Relaxed structures from a DFT study of a free-standing 0.63 nm diameter [110] nanowire of Ir (Fm-3m); 6 atoms per repeat

They can include metastable forms, forms that only their symmetry keeps from distorting, and reference structures, such as a clean host or a free molecule. Many lattices were held, and may come from another functional.

A wire (6 Ir atoms), relaxed in PBEsol:
6
Lattice="2.724 0 0 0 16.9 0 0 -8.45 14.6358" pbc="T F F"
Ir 0 3.878 6.182
Ir 1.362 1.683 6.319
Ir 1.362 6.059 6.287
Ir 0 2.391 8.349
Ir 0 6.767 8.317
Ir 1.362 4.571 8.454

A wire (6 Ir atoms), relaxed in r2SCAN:
6
Lattice="2.724 0 0 0 16.9 0 0 -8.45 14.6358" pbc="T F F"
Ir 0 3.857 6.154
Ir 1.362 1.661 6.307
Ir 1.362 6.05 6.297
Ir 0 2.4 8.339
Ir 0 6.789 8.329
Ir 1.362 4.593 8.482

A wire (6 Ir atoms, net moment 2.9 μB), relaxed in r2SCAN:
6
Lattice="2.724 0 0 0 16.9 0 0 -8.45 14.6358" pbc="T F F"
Ir 0 3.883 6.154
Ir 1.362 1.677 6.314
Ir 1.362 6.071 6.269
Ir 0 6.773 8.322
Ir 0 2.379 8.366
Ir 1.362 4.567 8.482
